Relaxed structures from a DFT study of SiH2I2 adsorbed on Si-terminated PtSi(011) (axes b < a < c) precovered with 6.3 Cl per nm²

They can include metastable forms and reference structures, such as a clean host or a free molecule. Learned potentials proposed many of the starting structures, and made any amorphous part.

A slab (Cl10Pt48Si48), relaxed in rev-vdW-DF2 with the first 48 atoms held:
106
Lattice="13.2958 0 0 -5.9615 11.8844 0 0 0 27.5" pbc="T T F"
Si 6.135 1.099 6
Si 12.101 1.52 6
Si 1.321 4.07 6
Si 7.286 4.491 6
Si -3.494 7.041 6
Si 2.472 7.462 6
Si 4.988 10.012 6
Si -2.342 10.433 6
Pt 3.877 0.831 6.859
Pt 8.06 2.352 6.859
Pt -0.938 3.802 6.859
Pt 3.245 5.323 6.859
Pt 7.544 6.773 6.859
Pt -1.569 8.294 6.859
Pt 2.729 9.744 6.859
Pt 6.912 11.265 6.859
Pt 10.164 0.376 7.21
Pt 1.167 1.826 7.21
Pt 5.35 3.347 7.21
Pt 9.648 4.797 7.21
Pt 0.535 6.318 7.21
Pt 4.834 7.768 7.21
Pt -4.279 9.289 7.21
Pt 0.019 10.739 7.21
Si 7.906 0.108 8.069
Si 10.422 2.658 8.069
Si 3.091 3.079 8.069
Si 5.607 5.629 8.069
Si -1.723 6.051 8.069
Si 0.793 8.601 8.069
Si 6.758 9.022 8.069
Si -4.021 11.572 8.069
Si 4.608 0.151 9.099
Si 7.124 2.701 9.099
Si -0.206 3.122 9.099
Si 2.31 5.672 9.099
Si 8.275 6.093 9.099
Si -2.505 8.643 9.099
Si 3.461 9.065 9.099
Si 5.977 11.615 9.099
Pt 0.567 0.984 9.958
Pt 4.866 2.433 9.958
Pt 9.049 3.955 9.958
Pt 0.051 5.405 9.958
Pt 4.234 6.926 9.958
Pt 8.533 8.376 9.958
Pt -0.58 9.897 9.958
Pt 3.719 11.347 9.958
Pt 6.952 0.47 10.253
Pt 11.179 1.979 10.337
Pt 2.123 3.433 10.257
Pt 6.364 4.927 10.28
Pt -2.677 6.412 10.253
Pt 1.55 7.921 10.338
Pt 5.79 9.375 10.257
Pt -3.264 10.869 10.279
Si 2.853 1.297 11.08
Si 8.926 1.641 11.106
Si -1.936 4.282 11.14
Si 4.113 4.625 11.07
Si 6.521 7.239 11.08
Si -0.703 7.582 11.106
Si 1.73 10.224 11.139
Si 7.78 10.568 11.069
Si 0.717 4.607 12.223
Si 4.384 10.549 12.224
Si -0.47 1.235 12.296
Si 5.514 1.625 12.265
Si 7.964 4.173 12.276
Si 3.197 7.177 12.297
Si 9.181 7.566 12.265
Si -1.665 10.116 12.275
Pt 9.943 5.305 12.883
Pt 0.314 11.248 12.882
Pt 1.526 2.401 13.044
Pt 5.193 8.343 13.044
Pt 5.651 3.935 13.064
Pt -3.977 9.877 13.063
Pt 3.54 0.426 13.177
Pt 10.504 0.941 13.15
Pt 7.847 1.941 13.162
Pt 3.009 4.881 13.156
Pt 7.208 6.368 13.177
Pt 0.875 6.883 13.151
Pt -1.782 7.884 13.162
Pt 6.677 10.823 13.155
Pt -1.193 3.456 13.283
Pt 2.474 9.399 13.283
Si 1.28 0.171 14.114
Si 3.781 2.713 14.105
Si 9.822 3.153 14.11
Si 4.947 6.113 14.114
Si 7.448 8.655 14.105
Si 0.193 9.096 14.109
Si -0.478 5.433 14.522
Si 3.191 11.376 14.523
Cl 7.581 0.574 15.542
Cl -2.046 6.516 15.543
Cl 0.857 0.383 16.122
Cl 4.117 2.465 16.128
Cl 9.401 3.481 16.108
Cl 4.525 6.326 16.122
Cl 7.784 8.406 16.128
Cl -0.226 9.423 16.108
Cl 0.609 4.755 16.161
Cl 4.275 10.698 16.163
